Relaxed structures from a DFT study of an O vacancy holding one H in amorphous In-Zn oxide (In:Zn = 1:3)

They can include metastable forms and reference structures, such as a clean host or a free molecule. Learned potentials proposed many of the starting structures, and made any amorphous part.

A periodic cell (HIn18O80Zn54, charge +1), relaxed in r2SCAN:
153
Lattice="12.3963 0 0 0 12.3963 0 0 0 12.3963" pbc="T T T"
Zn 5.582 2.027 0.126
O 2.613 4.478 0.137
O 10.471 2.094 0.203
In 10.126 6.827 0.184
O 1.774 7.221 0.194
O 11.186 8.726 0.252
O 1.64 1.454 0.365
Zn 7.245 4.5 0.406
O 9.107 5.034 0.62
Zn 0.627 5.709 1.019
Zn 3.336 8.116 0.957
Zn 8.758 2.274 1.124
O 1.27 10.256 1.112
Zn 12.288 2.031 1.205
O 4.698 6.633 1.249
O 5.705 3.681 1.331
Zn 12.239 11.529 1.376
H 4.653 0.96 1.5
Zn 7.044 8.863 1.467
O 8.811 8.056 1.585
O 6.548 10.824 1.58
In 8.565 11.256 1.661
O 12.057 3.854 1.816
In 3.824 4.679 1.755
Zn 2.793 0.987 1.873
O 8.029 0.744 2.096
O 11.397 6.56 2.064
Zn 10.566 8.954 2.114
O 10.497 10.93 2.281
In 10.214 4.661 2.415
Zn 6.048 0.338 2.588
O 1.937 5.459 2.615
O 12.161 0.642 2.665
O 8.621 3.358 2.807
O 3.389 8.457 2.851
Zn 2.083 9.953 2.921
O 6.888 5.957 3.129
O 2.31 2.415 3.219
O 2.388 11.937 3.236
Zn 0.943 3.908 3.3
In 5.194 7.224 3.298
In 6.471 3.938 3.459
O 6.693 8.691 3.473
In 8.393 7.328 3.624
O 4.431 4.442 3.744
Zn 8.412 1.678 3.816
Zn 10.82 12.119 3.848
O 6.471 1.908 3.897
O 0.852 8.572 3.96
O 10.099 8.585 3.97
In 2.239 6.937 4.05
O 9.844 5.719 4.198
In 11.586 7.065 4.199
O 5.575 11.758 4.222
In 1.082 1.034 4.296
Zn 3.574 3.021 4.665
Zn 6.681 10.267 4.672
Zn 3.713 11.679 4.672
O 12.386 2.945 4.804
O 8.496 11.01 4.82
O 9.882 1.089 4.857
O 4.064 6.905 5.047
O 0.696 5.898 5.165
O 11.829 11.018 5.311
O 3.976 1.226 5.438
Zn 5.897 0.918 5.49
Zn 8.441 5.123 5.548
O 2.928 10.145 5.521
O 6.588 4.331 5.709
In 10.06 9.886 5.651
Zn 10.712 2.598 5.791
O 8.131 7.037 5.787
In 0.931 9.524 5.891
Zn 8.642 0.098 6.127
Zn 0.829 4.106 6.132
O 11.505 8.046 6.228
O 1.241 0.661 6.322
Zn 5.102 5.452 6.275
O 2.696 3.563 6.41
O 9.274 3.729 6.532
O 5.909 9.823 6.527
In 3.937 8.654 6.576
O 7.216 1.133 6.838
Zn 9.82 7.262 6.83
Zn 7.411 3.054 7.026
Zn 0.364 6.653 7.137
O 1.946 7.933 7.075
Zn 12.227 12.001 7.125
In 2.979 1.442 7.218
O 5.234 7.176 7.23
In 7.077 8.191 7.203
O 9.008 9.052 7.296
O 10.011 11.712 7.345
O 11.127 2.33 7.751
O 0.049 4.789 7.826
O 0.979 10.458 7.898
Zn 10.482 4.282 8.08
Zn 5.565 10.869 8.198
O 4.231 0.008 8.327
Zn 2.793 4.274 8.272
O 4.658 4.772 8.333
O 9.775 6.173 8.357
Zn 10.352 0.793 8.589
Zn 9.117 10.496 8.6
O 3.955 9.652 8.679
Zn 0.327 2.335 8.781
Zn 1.381 8.607 8.837
Zn 2.641 11.178 8.761
O 2.273 2.357 8.937
O 7.205 3.693 8.907
Zn 5.115 6.545 9.044
O 7.002 7.323 9.139
O 12.382 7.303 9.086
O 12.181 0.206 9.158
O 7.274 10.425 9.355
Zn 10.58 7.781 9.477
O 10.578 9.778 9.706
Zn 12.302 10.715 9.688
In 8.255 5.701 9.773
Zn 5.47 3.877 9.871
O 2.045 4.919 9.93
Zn 0.219 5.549 9.878
O 9.018 0.686 9.998
O 9.767 4.066 10.065
Zn 4.292 0.628 10.23
In 8.329 2.603 10.223
Zn 3.789 8.973 10.437
Zn 7.556 8.682 10.453
O 2.496 12.165 10.547
O 4.188 7.104 10.626
O 1.353 9.552 10.558
O 0.208 2.629 10.745
Zn 7.507 11.862 10.7
O 9.152 7.44 10.807
O 4.466 2.515 10.912
Zn 0.706 0.649 11.017
In 2.299 3.008 11.129
O 6.563 5.297 11.114
Zn 2.702 6.062 11.329
O 5.76 12.326 11.366
Zn 11.091 3.728 11.546
Zn 10.194 0.455 11.626
Zn 10.398 10.096 11.6
O 11.788 5.564 11.699
O 11.783 11.746 11.838
Zn 5.683 6.859 11.949
O 6.439 8.697 12.024
Zn 2.271 10.891 11.959
O 8.917 11.276 11.997
O 7.459 2.509 12.066
Zn 0.66 8.715 12.245
O 3.822 9.711 12.215
Zn 5.519 10.626 12.332

A periodic cell (HIn18O80Zn54, charge +1), relaxed in HSE06:
153
Lattice="12.3963 0 0 0 12.3963 0 0 0 12.3963" pbc="T T T"
Zn 5.559 2.108 0.135
O 2.681 4.458 0.133
O 10.466 2.096 0.205
In 10.126 6.827 0.182
O 1.779 7.216 0.192
O 11.183 8.717 0.248
O 1.631 1.463 0.377
Zn 7.254 4.527 0.402
O 9.118 5.047 0.632
Zn 0.611 5.741 1.037
Zn 3.337 8.116 0.964
Zn 8.753 2.292 1.127
O 1.266 10.25 1.118
Zn 12.274 2.034 1.226
O 5.712 3.73 1.342
O 4.715 6.649 1.263
Zn 12.231 11.52 1.38
H 4.668 0.988 1.48
Zn 7.062 8.861 1.463
O 8.811 8.029 1.593
O 6.581 10.818 1.568
In 8.572 11.287 1.616
O 12.04 3.859 1.838
In 3.833 4.713 1.768
Zn 2.773 0.997 1.89
O 8.041 0.751 2.096
O 11.393 6.569 2.073
Zn 10.546 8.945 2.111
O 10.474 10.922 2.271
In 10.209 4.675 2.418
Zn 6.065 0.339 2.595
O 1.943 5.47 2.609
O 12.158 0.628 2.679
O 8.619 3.379 2.805
O 3.383 8.452 2.857
Zn 2.083 9.952 2.926
O 2.29 2.413 3.239
O 6.871 5.963 3.17
O 2.384 11.942 3.244
Zn 0.938 3.921 3.306
In 5.194 7.245 3.309
In 6.455 3.944 3.462
O 6.695 8.688 3.47
In 8.386 7.324 3.626
O 4.42 4.421 3.742
Zn 8.416 1.702 3.809
O 6.473 1.92 3.886
Zn 10.809 12.103 3.851
In 2.237 6.939 4.049
O 0.851 8.562 3.971
O 10.094 8.567 3.972
O 9.838 5.728 4.19
In 11.584 7.062 4.201
O 5.574 11.759 4.217
In 1.071 1.043 4.3
Zn 3.561 3.011 4.676
Zn 6.685 10.272 4.672
Zn 3.709 11.682 4.679
O 12.385 2.941 4.814
O 8.505 10.994 4.844
O 9.877 1.087 4.851
O 4.057 6.907 5.035
O 0.696 5.888 5.136
O 11.814 10.982 5.315
Zn 5.895 0.931 5.476
O 3.973 1.219 5.456
Zn 8.427 5.115 5.528
O 2.926 10.132 5.518
In 10.056 9.858 5.639
O 6.585 4.322 5.708
Zn 10.71 2.587 5.799
O 8.12 7.034 5.784
In 0.934 9.518 5.886
Zn 8.658 0.088 6.133
Zn 0.827 4.106 6.136
O 11.497 8.02 6.219
O 1.235 0.644 6.31
Zn 5.111 5.456 6.28
O 2.685 3.544 6.422
O 9.279 3.741 6.528
O 5.905 9.807 6.527
In 3.93 8.652 6.575
O 7.226 1.137 6.812
Zn 9.806 7.246 6.821
Zn 7.425 3.052 7.03
Zn 0.358 6.653 7.13
O 1.939 7.936 7.056
Zn 12.216 11.986 7.122
In 2.96 1.429 7.217
O 5.23 7.186 7.22
In 7.076 8.19 7.193
O 9.01 9.044 7.276
O 10.028 11.725 7.359
O 11.13 2.337 7.759
O 0.047 4.801 7.82
O 0.974 10.453 7.895
Zn 10.481 4.285 8.076
Zn 5.552 10.851 8.2
O 4.212 0.003 8.32
Zn 2.802 4.251 8.287
O 4.656 4.781 8.336
O 9.77 6.177 8.363
Zn 10.355 0.802 8.6
Zn 9.14 10.478 8.583
O 3.943 9.639 8.68
Zn 0.327 2.316 8.799
Zn 1.359 8.61 8.816
Zn 2.642 11.172 8.773
O 2.277 2.342 8.938
O 7.213 3.684 8.915
Zn 5.121 6.555 9.036
O 7.012 7.319 9.118
O 12.383 7.3 9.089
O 12.185 0.211 9.165
O 7.294 10.412 9.333
Zn 10.58 7.776 9.478
O 10.592 9.773 9.706
Zn 12.31 10.721 9.69
In 8.26 5.711 9.771
Zn 5.476 3.875 9.859
O 2.044 4.904 9.944
Zn 0.23 5.554 9.88
O 9.016 0.726 10.003
O 9.758 4.077 10.075
Zn 4.293 0.618 10.231
In 8.328 2.626 10.246
Zn 7.553 8.678 10.438
Zn 3.752 8.963 10.444
O 4.186 7.101 10.621
O 1.371 9.542 10.553
O 2.492 12.159 10.56
Zn 7.52 11.864 10.661
O 0.219 2.634 10.758
O 9.153 7.432 10.811
O 4.463 2.513 10.904
Zn 0.717 0.653 11.031
In 2.299 3.012 11.136
O 6.578 5.312 11.107
Zn 2.718 6.045 11.341
O 5.765 12.273 11.312
Zn 10.205 0.463 11.614
Zn 11.092 3.734 11.55
Zn 10.411 10.097 11.596
O 11.788 5.57 11.707
O 11.787 11.747 11.84
Zn 5.677 6.872 11.941
O 6.453 8.695 12.019
Zn 2.281 10.876 11.966
O 8.93 11.283 11.973
O 7.45 2.531 12.073
Zn 0.663 8.712 12.245
O 3.829 9.705 12.221
Zn 5.535 10.614 12.32

A periodic cell (HIn18O80Zn54, charge -1), relaxed in r2SCAN:
153
Lattice="12.3963 0 0 0 12.3963 0 0 0 12.3963" pbc="T T T"
O 2.628 4.503 0.148
O 10.441 2.106 0.179
Zn 5.609 2.208 0.156
In 10.2 6.82 0.153
O 1.742 7.235 0.181
O 11.198 8.742 0.238
Zn 5.198 11.023 0.25
O 1.535 1.513 0.35
Zn 7.339 4.585 0.363
O 9.207 4.997 0.564
Zn 3.317 8.133 0.935
Zn 0.659 5.71 1.014
Zn 8.744 2.274 1.123
O 1.187 10.265 1.122
Zn 12.22 2.026 1.201
O 3.793 11.926 1.184
O 5.806 3.913 1.341
O 4.663 6.662 1.258
Zn 7.229 8.948 1.307
Zn 12.133 11.517 1.367
H 5.08 1.431 1.521
O 8.857 7.88 1.568
In 8.254 11.212 1.606
O 12.065 3.852 1.81
In 3.85 4.723 1.768
Zn 2.65 0.838 1.904
Zn 10.431 9.058 2.048
O 8.008 0.761 2.128
O 11.453 6.525 2.055
O 10.336 11.004 2.183
In 10.242 4.687 2.416
Zn 6.014 0.714 2.647
O 12.059 0.653 2.65
O 1.956 5.438 2.637
O 8.635 3.394 2.795
O 3.344 8.479 2.844
Zn 2.017 9.964 2.896
O 2.256 2.296 3.239
O 6.838 6.048 3.215
In 5.192 7.377 3.246
Zn 0.977 3.848 3.26
O 6.709 8.812 3.369
In 6.482 4.024 3.478
O 2.135 11.853 3.466
In 8.382 7.382 3.619
O 4.408 4.328 3.747
Zn 8.472 1.736 3.834
Zn 10.675 12.088 3.77
O 10.099 8.638 3.928
O 0.859 8.565 3.973
O 6.559 2.025 4.058
In 2.246 6.931 4.063
In 11.589 7.112 4.149
O 5.606 11.83 4.089
O 9.84 5.763 4.188
In 0.931 0.987 4.346
Zn 6.715 10.343 4.637
Zn 3.728 11.674 4.562
Zn 3.542 2.92 4.653
O 12.355 2.961 4.786
O 9.897 1.085 4.885
O 8.521 11.027 4.913
O 4.096 6.905 5.005
O 0.682 5.904 5.155
O 11.838 11.041 5.284
Zn 5.912 0.89 5.533
O 3.998 1.161 5.467
O 2.997 10.168 5.544
Zn 8.46 5.178 5.558
O 6.614 4.403 5.725
In 10.102 9.881 5.661
Zn 10.717 2.606 5.807
O 8.139 7.102 5.775
In 0.982 9.589 5.856
Zn 0.843 4.099 6.104
Zn 8.677 0.117 6.19
Zn 5.107 5.507 6.229
O 11.497 8.062 6.188
O 1.163 0.739 6.396
O 2.688 3.514 6.402
O 9.269 3.74 6.507
O 5.937 9.884 6.493
In 3.951 8.681 6.592
Zn 9.838 7.265 6.818
O 7.226 1.134 6.878
Zn 7.4 3.07 6.992
O 1.946 7.938 7.021
Zn 0.357 6.651 7.082
In 2.97 1.386 7.237
O 5.263 7.222 7.205
In 7.102 8.264 7.203
Zn 12.21 11.98 7.159
O 9.062 9.054 7.321
O 10.067 11.724 7.376
O 11.122 2.337 7.758
O 0.059 4.778 7.798
O 0.99 10.467 7.881
Zn 10.487 4.273 8.073
Zn 5.552 10.888 8.203
Zn 2.806 4.245 8.264
O 4.653 4.802 8.291
O 9.77 6.149 8.316
O 4.228 0.01 8.378
Zn 10.386 0.807 8.639
Zn 9.17 10.5 8.621
O 3.974 9.646 8.661
Zn 0.349 2.318 8.763
Zn 1.346 8.593 8.776
O 7.181 3.687 8.872
Zn 2.634 11.146 8.878
O 2.297 2.351 8.951
Zn 5.124 6.572 9.016
O 12.362 7.271 9.019
O 7.022 7.319 9.098
O 12.211 0.212 9.187
O 7.298 10.378 9.294
Zn 10.589 7.79 9.463
In 8.259 5.702 9.745
O 10.621 9.781 9.724
Zn 5.453 3.903 9.844
Zn 0.226 5.525 9.833
Zn 12.357 10.727 9.768
O 2.057 4.915 9.921
O 8.999 0.694 9.967
O 9.738 4.058 10.038
In 8.293 2.592 10.19
Zn 4.276 0.642 10.303
Zn 7.534 8.664 10.44
Zn 3.716 8.979 10.43
O 1.416 9.504 10.479
O 4.174 7.088 10.587
O 2.499 12.146 10.613
O 0.179 2.675 10.699
Zn 7.496 11.79 10.665
O 9.182 7.418 10.779
O 4.469 2.563 10.934
Zn 0.712 0.651 11.051
O 6.563 5.285 11.064
In 2.265 3.021 11.156
Zn 2.685 6.083 11.317
O 5.804 12.312 11.317
Zn 11.059 3.741 11.528
Zn 10.157 0.457 11.638
Zn 10.361 10.111 11.617
O 11.818 5.559 11.66
O 11.758 11.742 11.81
Zn 5.646 6.82 11.944
O 6.51 8.534 12.02
O 8.906 11.325 11.956
O 7.476 2.574 12.058
Zn 0.708 8.813 12.204
O 3.877 9.613 12.188
Zn 2.523 11.118 12.312

A periodic cell (HIn18O80Zn54, charge -1), relaxed in HSE06:
153
Lattice="12.3963 0 0 0 12.3963 0 0 0 12.3963" pbc="T T T"
O 2.68 4.487 0.145
O 10.443 2.111 0.181
Zn 5.6 2.251 0.155
In 10.196 6.822 0.153
O 1.751 7.234 0.18
O 11.194 8.733 0.233
Zn 5.181 11.038 0.213
O 1.529 1.527 0.353
Zn 7.34 4.597 0.357
O 9.212 5.011 0.572
Zn 3.322 8.134 0.947
Zn 0.646 5.743 1.031
Zn 8.743 2.282 1.122
O 1.189 10.258 1.127
Zn 12.213 2.033 1.218
O 3.796 11.94 1.175
O 5.806 3.932 1.346
O 4.676 6.67 1.273
Zn 7.244 8.943 1.315
Zn 12.132 11.509 1.368
H 5.096 1.407 1.499
O 8.861 7.859 1.58
In 8.278 11.216 1.6
O 12.047 3.859 1.831
In 3.856 4.744 1.775
Zn 2.644 0.843 1.9
O 8.03 0.756 2.123
O 11.447 6.536 2.067
Zn 10.426 9.039 2.053
O 10.349 10.987 2.189
In 10.234 4.702 2.412
Zn 6.037 0.703 2.648
O 1.962 5.449 2.632
O 12.072 0.645 2.66
O 8.636 3.41 2.787
O 3.343 8.473 2.854
Zn 2.017 9.964 2.903
O 2.25 2.302 3.244
O 6.827 6.045 3.246
Zn 0.972 3.86 3.262
In 5.19 7.378 3.259
O 6.705 8.797 3.375
In 6.467 4.024 3.471
O 2.14 11.857 3.475
In 8.375 7.373 3.621
O 4.404 4.316 3.735
Zn 8.477 1.753 3.819
Zn 10.688 12.079 3.777
O 10.093 8.614 3.934
O 6.563 2.034 4.04
O 0.858 8.556 3.986
In 2.244 6.934 4.061
O 5.607 11.83 4.096
O 9.834 5.764 4.179
In 11.588 7.103 4.157
In 0.946 1.001 4.34
Zn 6.716 10.341 4.634
Zn 3.726 11.678 4.581
Zn 3.533 2.921 4.658
O 12.363 2.956 4.796
O 9.893 1.085 4.874
O 8.529 11.008 4.92
O 4.088 6.902 4.997
O 0.687 5.9 5.135
O 11.824 11.002 5.3
Zn 5.911 0.907 5.517
O 3.996 1.166 5.479
Zn 8.443 5.165 5.534
O 2.994 10.153 5.545
In 10.096 9.853 5.648
O 6.606 4.391 5.722
Zn 10.718 2.593 5.812
O 8.126 7.094 5.772
In 0.986 9.583 5.854
Zn 0.842 4.101 6.109
Zn 8.689 0.106 6.182
Zn 5.114 5.512 6.234
O 11.483 8.031 6.183
O 1.165 0.719 6.377
O 2.682 3.505 6.411
O 9.276 3.749 6.501
O 5.935 9.869 6.5
In 3.942 8.682 6.602
Zn 9.818 7.251 6.81
O 7.237 1.138 6.851
Zn 7.415 3.07 6.998
O 1.938 7.943 7.009
Zn 0.351 6.651 7.075
In 2.952 1.384 7.23
O 5.255 7.231 7.199
In 7.097 8.258 7.191
Zn 12.204 11.97 7.154
O 9.055 9.049 7.301
O 10.068 11.736 7.387
O 11.123 2.342 7.763
O 0.054 4.787 7.793
O 0.983 10.462 7.878
Zn 10.483 4.279 8.068
Zn 5.543 10.871 8.212
Zn 2.818 4.227 8.279
O 4.654 4.81 8.301
O 9.76 6.156 8.324
O 4.206 0.007 8.361
Zn 10.387 0.81 8.644
Zn 9.181 10.485 8.605
O 3.964 9.638 8.664
Zn 0.346 2.308 8.777
Zn 1.315 8.599 8.759
O 2.299 2.339 8.947
O 7.192 3.676 8.883
Zn 2.634 11.144 8.874
Zn 5.128 6.582 9.013
O 12.356 7.269 9.022
O 7.028 7.32 9.081
O 12.215 0.216 9.187
O 7.312 10.378 9.29
Zn 10.584 7.788 9.466
In 8.263 5.716 9.749
O 10.626 9.779 9.725
Zn 5.464 3.905 9.841
Zn 0.235 5.532 9.837
Zn 12.359 10.734 9.773
O 2.055 4.904 9.933
O 9.003 0.728 9.978
O 9.734 4.074 10.045
In 8.304 2.614 10.208
Zn 4.268 0.647 10.286
Zn 7.522 8.664 10.432
Zn 3.661 8.97 10.438
O 1.422 9.492 10.473
O 4.169 7.091 10.585
O 2.493 12.138 10.615
O 0.191 2.683 10.707
Zn 7.513 11.796 10.655
O 9.181 7.413 10.785
O 4.462 2.565 10.923
Zn 0.723 0.657 11.056
O 6.575 5.305 11.059
In 2.264 3.029 11.162
Zn 2.7 6.068 11.329
O 5.8 12.286 11.265
Zn 11.062 3.75 11.533
Zn 10.169 0.462 11.635
Zn 10.367 10.113 11.616
O 11.817 5.569 11.671
O 11.767 11.743 11.807
Zn 5.64 6.844 11.94
O 6.521 8.543 12.024
O 8.918 11.336 11.955
O 7.476 2.593 12.058
Zn 0.709 8.809 12.207
O 3.874 9.61 12.191
Zn 2.525 11.115 12.32

A periodic cell (HIn18O80Zn54, charge +1), relaxed in r2SCAN:
153
Lattice="12.3963 0 0 0 12.3963 0 0 0 12.3963" pbc="T T T"
In 10.224 6.74 0.128
O 1.732 7.204 0.075
O 2.837 4.54 0.158
O 11.152 8.703 0.182
Zn 5.538 10.291 0.179
O 10.393 2.09 0.335
O 1.674 1.497 0.421
Zn 7.336 4.52 0.413
Zn 5.315 2.276 0.504
O 9.21 4.947 0.56
Zn 7.546 8.476 0.662
Zn 3.211 8.139 0.876
Zn 0.657 5.728 0.994
O 1.209 10.254 1.074
Zn 12.307 2.031 1.236
Zn 8.613 2.139 1.163
O 4.724 6.849 1.201
O 5.743 3.962 1.431
Zn 12.174 11.513 1.398
O 8.943 7.827 1.606
O 6.657 9.925 1.708
O 12.149 3.871 1.815
Zn 3.002 1.149 1.872
In 3.901 4.94 1.879
O 11.478 6.56 2.036
O 7.785 0.636 2.142
Zn 10.645 8.92 2.071
In 8.356 11.084 2.102
O 10.438 10.896 2.312
In 10.263 4.581 2.37
Zn 5.731 0.786 2.563
O 1.991 5.578 2.586
O 12.15 0.644 2.666
O 3.39 8.713 2.695
O 8.58 3.356 2.768
Zn 2.042 10.114 2.877
O 6.776 6.181 3.063
In 5.323 7.832 3.102
O 2.404 12.052 3.201
O 2.349 2.519 3.263
Zn 1 4.016 3.337
In 6.548 4.122 3.484
In 8.397 7.304 3.687
Zn 8.313 1.688 3.812
Zn 10.809 12.16 3.83
O 6.4 2.086 3.936
O 10.114 8.548 3.912
O 0.828 8.659 3.915
O 4.461 4.547 3.95
In 2.258 7.11 3.966
O 9.897 5.648 4.118
O 5.563 11.877 4.08
In 11.601 7.032 4.186
In 1.1 1.101 4.263
O 6.802 8.617 4.349
O 8.525 11.128 4.612
Zn 3.711 11.718 4.637
Zn 3.591 3.041 4.739
O 9.865 1.171 4.792
O 12.39 2.988 4.8
O 4.12 7.219 4.778
Zn 6.638 10.476 4.789
O 0.777 5.918 5.089
O 11.769 11.04 5.301
Zn 5.877 0.983 5.479
O 3.963 1.218 5.474
In 10.023 9.888 5.515
O 2.904 10.207 5.495
Zn 8.644 5.041 5.569
Zn 5.122 5.662 5.617
O 6.709 4.454 5.665
Zn 10.764 2.571 5.836
O 8.382 6.906 5.836
In 0.905 9.575 5.875
Zn 8.694 0.192 6.093
Zn 0.841 4.134 6.144
O 11.527 8.058 6.2
O 1.197 0.66 6.294
O 2.658 3.511 6.484
In 3.925 8.712 6.545
O 9.311 3.649 6.624
O 5.847 9.916 6.596
O 7.222 1.18 6.782
In 7.011 8.125 6.8
Zn 7.364 3.12 7.046
O 5.166 7.082 7.019
Zn 9.889 7.347 6.989
O 1.945 7.972 7.043
Zn 0.387 6.694 7.115
O 8.915 9.13 7.121
Zn 12.161 12.039 7.118
In 2.922 1.41 7.235
O 9.986 11.816 7.35
O 11.188 2.297 7.804
O 0.037 4.859 7.786
O 0.927 10.481 7.876
Zn 10.521 4.234 8.135
Zn 5.527 10.909 8.239
O 4.197 0.017 8.399
Zn 2.815 4.191 8.352
O 9.875 6.16 8.446
Zn 9.091 10.504 8.483
O 4.631 4.625 8.585
Zn 10.323 0.818 8.714
O 3.899 9.655 8.658
Zn 5.166 6.426 8.827
O 7.049 7.212 8.826
Zn 1.407 8.638 8.826
Zn 2.575 11.165 8.812
Zn 0.36 2.234 8.874
O 2.302 2.261 9.037
O 7.196 3.641 8.954
O 12.395 7.35 9.115
O 12.147 0.181 9.194
O 7.27 10.457 9.296
Zn 10.594 7.772 9.589
In 8.243 5.642 9.696
O 10.45 9.784 9.727
Zn 12.201 10.689 9.658
Zn 0.193 5.554 9.824
O 1.959 4.821 9.983
O 9.001 0.637 10.146
Zn 5.478 3.825 10.06
O 9.73 3.975 10.08
Zn 7.52 8.609 10.062
Zn 4.091 0.761 10.218
In 8.253 2.55 10.326
O 4.202 7.03 10.449
Zn 3.978 8.918 10.38
O 1.255 9.616 10.524
O 2.428 12.166 10.575
O 0.164 2.577 10.832
O 9.071 7.401 10.822
Zn 7.625 11.648 10.778
Zn 0.64 0.612 11.091
O 4.457 2.447 11.092
O 6.62 5.269 11.129
Zn 2.736 6.039 11.246
In 2.245 3.027 11.276
O 5.764 11.97 11.422
Zn 11.026 3.683 11.573
O 6.375 8.613 11.622
Zn 10.301 10.133 11.643
O 11.805 5.51 11.663
Zn 5.59 6.758 11.839
Zn 10.064 0.407 11.868
Zn 2.249 10.856 11.939
O 11.686 11.749 11.886
H 5.839 0.249 12.119
O 7.29 2.477 12.148
O 3.793 9.671 12.129
Zn 0.619 8.719 12.162
O 8.803 11.194 12.281

A periodic cell (HIn18O80Zn54, charge +1), relaxed in HSE06:
153
Lattice="12.3963 0 0 0 12.3963 0 0 0 12.3963" pbc="T T T"
In 10.209 6.743 0.126
O 1.74 7.206 0.091
Zn 5.551 10.324 0.125
O 2.869 4.53 0.168
O 11.149 8.691 0.185
O 10.399 2.099 0.318
O 1.652 1.512 0.428
Zn 7.326 4.533 0.416
Zn 5.312 2.292 0.485
O 9.205 4.961 0.577
Zn 7.511 8.501 0.722
Zn 3.231 8.137 0.888
Zn 0.636 5.762 1.022
O 1.214 10.248 1.08
Zn 8.627 2.182 1.161
O 4.732 6.832 1.217
Zn 12.282 2.038 1.266
O 5.74 3.963 1.439
Zn 12.176 11.506 1.404
O 8.926 7.805 1.607
O 6.707 10.043 1.637
O 12.113 3.882 1.841
Zn 2.976 1.136 1.878
In 3.9 4.933 1.888
In 8.407 11.144 1.952
O 7.83 0.663 2.137
O 11.461 6.581 2.057
Zn 10.626 8.886 2.079
O 10.432 10.873 2.306
In 10.243 4.615 2.383
Zn 5.763 0.76 2.576
O 1.992 5.57 2.588
O 12.133 0.629 2.683
O 3.377 8.667 2.721
O 8.585 3.376 2.776
Zn 2.046 10.092 2.882
O 6.767 6.15 3.103
In 5.278 7.745 3.146
O 2.391 12.039 3.21
O 2.324 2.506 3.268
Zn 0.982 4.015 3.343
In 6.531 4.099 3.488
In 8.371 7.312 3.687
Zn 8.337 1.701 3.81
Zn 10.787 12.132 3.848
O 6.421 2.076 3.937
O 4.454 4.528 3.942
O 10.095 8.532 3.926
O 0.821 8.64 3.935
In 2.231 7.088 3.976
O 9.877 5.667 4.127
O 5.566 11.87 4.099
In 11.584 7.031 4.204
O 6.776 8.63 4.237
In 1.085 1.097 4.256
Zn 3.71 11.715 4.636
Zn 3.572 3.031 4.734
O 8.546 11.124 4.693
O 9.867 1.164 4.807
O 12.392 2.98 4.813
O 4.079 7.171 4.808
Zn 6.669 10.463 4.754
O 0.756 5.904 5.075
O 11.759 10.998 5.311
Zn 5.88 0.983 5.476
O 3.962 1.216 5.472
In 10.018 9.861 5.521
O 2.905 10.187 5.494
Zn 8.607 5.05 5.561
Zn 5.126 5.642 5.647
O 6.696 4.43 5.666
Zn 10.757 2.571 5.838
O 8.323 6.922 5.831
In 0.911 9.565 5.874
Zn 8.699 0.177 6.115
Zn 0.834 4.129 6.154
O 11.516 8.029 6.201
O 1.189 0.64 6.271
O 2.648 3.497 6.49
In 3.922 8.702 6.541
O 9.314 3.674 6.618
O 5.853 9.887 6.584
O 7.224 1.181 6.784
In 7.013 8.134 6.861
O 5.173 7.097 7.022
Zn 9.862 7.323 6.959
O 1.941 7.974 7.033
Zn 7.382 3.111 7.056
Zn 0.38 6.693 7.12
O 8.928 9.114 7.133
Zn 12.156 12.021 7.113
In 2.899 1.4 7.203
O 10.008 11.824 7.375
O 11.203 2.318 7.803
O 0.043 4.864 7.795
O 0.93 10.473 7.873
Zn 10.521 4.247 8.129
Zn 5.522 10.895 8.223
O 4.174 0.009 8.362
Zn 2.832 4.161 8.369
O 9.86 6.171 8.441
Zn 9.121 10.492 8.482
O 4.637 4.632 8.572
Zn 10.341 0.839 8.703
O 3.904 9.644 8.66
Zn 5.155 6.432 8.83
O 7.044 7.217 8.849
Zn 1.39 8.637 8.815
Zn 2.584 11.154 8.811
Zn 0.372 2.228 8.883
O 2.327 2.228 9.026
O 7.214 3.655 8.964
O 0.005 7.341 9.122
O 12.161 0.192 9.198
O 7.291 10.447 9.285
Zn 10.598 7.77 9.579
In 8.247 5.656 9.7
O 10.479 9.78 9.724
Zn 12.222 10.701 9.657
Zn 0.21 5.553 9.834
Zn 5.488 3.838 10.05
O 1.968 4.802 10.001
O 9.006 0.693 10.123
Zn 4.016 0.829 10.142
O 9.735 4.004 10.089
Zn 7.529 8.611 10.09
In 8.268 2.591 10.34
Zn 3.963 8.911 10.387
O 4.189 7.026 10.455
O 1.268 9.607 10.525
O 2.425 12.158 10.578
Zn 7.643 11.694 10.723
O 0.182 2.592 10.829
O 9.082 7.395 10.82
Zn 0.659 0.624 11.098
O 4.441 2.465 11.073
O 6.629 5.28 11.126
In 2.237 3.041 11.307
Zn 2.735 6.029 11.268
O 5.796 11.981 11.379
Zn 11.038 3.698 11.577
O 6.379 8.601 11.639
Zn 10.343 10.136 11.633
O 11.804 5.528 11.68
Zn 10.106 0.436 11.809
Zn 5.585 6.764 11.834
Zn 2.259 10.84 11.938
O 11.709 11.755 11.887
H 5.842 0.265 12.063
O 7.301 2.499 12.142
O 3.804 9.666 12.138
Zn 0.621 8.716 12.169
O 8.849 11.233 12.207
